Relaxed structures from a DFT study of Mg on Al's site next to interstitial H in Al2O3 (R-3c)

They can include metastable forms, forms that only their symmetry keeps from distorting, and reference structures, such as a clean host or a free molecule. Many lattices were held, and may come from another functional. Learned potentials proposed many of the starting structures, and made any amorphous part.

A supercell with the defect (75 Al, 1 H, 1 Mg and 114 O atoms, charge -1, net moment 1 μB), relaxed in HSE06:
191
Lattice="4.7596 10.9917 -4.3321 7.1393 -9.6178 -4.3321 -11.8989 -1.374 -4.3321" pbc="T T T"
Al -0.002 -0.001 -11.072
Al -0.005 -2.746 -10.588
Al -2.379 1.368 -10.588
Al 2.379 1.372 -10.591
O -3.109 -5.389 -9.751
O -0.916 -4.139 -9.773
O -3.104 -2.865 -9.764
O -0.727 -1.257 -9.764
O -3.308 -0.002 -9.764
O 1.462 0.001 -9.751
O -0.717 1.276 -9.773
O 1.649 -2.858 -9.749
O 4.028 -1.26 -9.749
O 6.209 0.003 -9.741
O 4.028 1.263 -9.748
O -3.109 2.856 -9.749
O 1.652 2.853 -9.746
O -0.925 4.12 -9.747
O -3.118 5.375 -9.744
Al -4.756 -5.496 -8.903
Al 0 -5.493 -8.906
Al -2.38 -1.375 -8.866
Al 2.378 -1.372 -8.903
Al 7.139 -1.374 -8.905
Al -4.761 2.744 -8.903
Al -0.003 2.746 -8.906
Al 4.757 2.748 -8.904
Al -2.395 6.862 -8.905
Al -4.76 -8.245 -8.424
Al -2.374 -4.12 -8.431
Al 2.378 -4.118 -8.42
Al -4.76 -0.007 -8.431
Al -0.005 0.003 -8.431
Al 4.761 0 -8.424
Al 9.519 0 -8.428
Al -2.382 4.117 -8.42
Al 2.376 4.113 -8.424
Al -4.762 8.247 -8.423
O -3.834 -9.62 -7.585
O -6.413 -8.356 -7.585
O -1.654 -8.355 -7.582
O -4.033 -6.765 -7.581
O 0.727 -6.755 -7.58
O -6.22 -5.504 -7.585
O -1.459 -5.503 -7.585
O 3.301 -5.487 -7.573
O -4.035 -4.248 -7.591
O 0.731 -4.236 -7.581
O 5.492 -4.23 -7.582
O -1.611 -2.671 -7.648
O -6.413 -2.638 -7.581
O 3.117 -2.635 -7.585
O 7.869 -2.638 -7.585
O -3.887 -1.392 -7.648
O 0.937 -1.372 -7.591
O 5.682 -1.376 -7.585
O 10.443 -1.375 -7.589
O -6.415 -0.107 -7.585
O -1.641 -0.06 -7.648
O 3.116 -0.111 -7.58
O 7.867 -0.113 -7.589
O -4.04 1.496 -7.591
O 0.735 1.487 -7.585
O 5.488 1.489 -7.585
O 10.248 1.487 -7.589
O 3.303 2.744 -7.582
O 8.06 2.748 -7.585
O -6.221 2.752 -7.581
O -1.457 2.75 -7.581
O -4.036 4.016 -7.585
O 0.726 4.006 -7.58
O 5.487 4.01 -7.58
O -6.409 5.609 -7.585
O -1.659 5.602 -7.573
O 3.106 5.59 -7.579
O -3.842 6.87 -7.582
O 0.917 6.853 -7.556
O -6.409 8.133 -7.585
O -1.658 8.127 -7.58
O -4.029 9.73 -7.58
Al -7.139 -6.874 -6.737
Al -2.383 -6.87 -6.738
Al 2.376 -6.863 -6.733
Al -4.741 -2.743 -6.746
Al -0.014 -2.735 -6.746
Al 4.763 -2.746 -6.737
Al 9.52 -2.746 -6.74
Al -7.137 1.377 -6.738
Al -2.384 1.354 -6.746
Al 2.381 1.37 -6.738
Al 7.141 1.372 -6.74
Al -4.763 5.497 -6.737
Al -0.004 5.488 -6.733
Al 4.758 5.496 -6.74
Al -2.378 9.619 -6.74
Al 2.375 -9.613 -6.254
Al -4.766 -5.49 -6.255
Al -0.003 -5.49 -6.26
Al 4.764 -5.498 -6.258
Al -7.132 -1.375 -6.26
Al 2.378 -1.383 -6.255
Al 7.145 -1.371 -6.256
Al -9.52 2.749 -6.259
Al -0.004 2.742 -6.26
Al 4.761 2.747 -6.259
Al -4.751 2.75 -6.255
Al -2.38 6.873 -6.258
Al 2.378 6.863 -6.254
Al 7.136 6.867 -6.258
Mg -2.38 -1.374 -6.229
O 4.03 -9.73 -5.414
O 1.646 -8.132 -5.408
O 6.417 -8.127 -5.409
O -0.922 -6.872 -5.417
O 3.839 -6.867 -5.411
O -3.113 -5.63 -5.412
O 1.651 -5.614 -5.413
O 6.414 -5.607 -5.417
O -5.536 -4.034 -5.419
O -0.731 -4.016 -5.414
O 4.043 -4.015 -5.413
O -3.389 -2.868 -5.395
O 1.501 -2.779 -5.42
O -8.066 -2.745 -5.412
O 6.22 -2.747 -5.417
O -10.245 -1.483 -5.408
O -5.491 -1.481 -5.415
O -0.582 -1.501 -5.396
O 4.034 -1.489 -5.415
O -7.87 0.112 -5.417
O 1.673 0.118 -5.413
O 6.393 0.114 -5.441
O -3.168 0.246 -5.396
O -10.438 1.375 -5.415
O -5.698 1.389 -5.412
O -0.916 1.373 -5.415
O 3.843 1.377 -5.414
O -7.873 2.638 -5.415
O 1.653 2.637 -5.417
O 6.407 2.638 -5.419
O -3.105 2.689 -5.419
O -5.487 4.237 -5.415
O -0.723 4.236 -5.413
O 4.03 4.23 -5.415
O -3.304 5.508 -5.413
O 1.459 5.491 -5.407
O 6.216 5.491 -5.417
O 4.032 6.749 -5.409
O -0.732 6.758 -5.411
O 1.652 8.354 -5.414
O 6.412 8.352 -5.411
O 3.838 9.618 -5.414
Al 4.761 -8.244 -4.573
Al -2.387 -4.138 -4.573
Al 2.394 -4.132 -4.573
Al -9.518 0.002 -4.572
Al -4.77 0.014 -4.573
Al 0.018 0.001 -4.573
Al 4.763 -0.002 -4.574
Al -2.378 4.138 -4.573
Al 2.381 4.119 -4.572
Al 4.759 8.242 -4.573
H -2.379 -1.374 -4.326
Al 2.378 -6.874 -4.09
Al -4.766 -2.773 -4.103
Al 0.025 -2.742 -4.102
Al 4.764 -2.748 -4.088
Al -7.145 1.381 -4.092
Al -2.398 1.392 -4.103
Al 2.39 1.374 -4.092
Al 0.004 5.496 -4.09
Al 4.759 5.496 -4.091
O 3.106 5.381 -3.253
O 3.11 -5.39 -3.25
O 0.93 -4.127 -3.248
O -1.622 -2.902 -3.216
O 3.117 -2.864 -3.241
O -4.081 -1.267 -3.216
O 0.746 -1.26 -3.224
O -6.231 0.01 -3.248
O -1.436 0.045 -3.215
O 3.306 -0.001 -3.248
O -4.041 1.275 -3.224
O 0.745 1.269 -3.247
O -1.651 2.868 -3.248
O 3.111 2.861 -3.25
O 0.923 4.12 -3.248
Al -2.38 -1.374 -2.414
Al 2.388 -1.375 -2.401
Al 0.001 2.745 -2.408
Al 0.007 0.001 -1.922
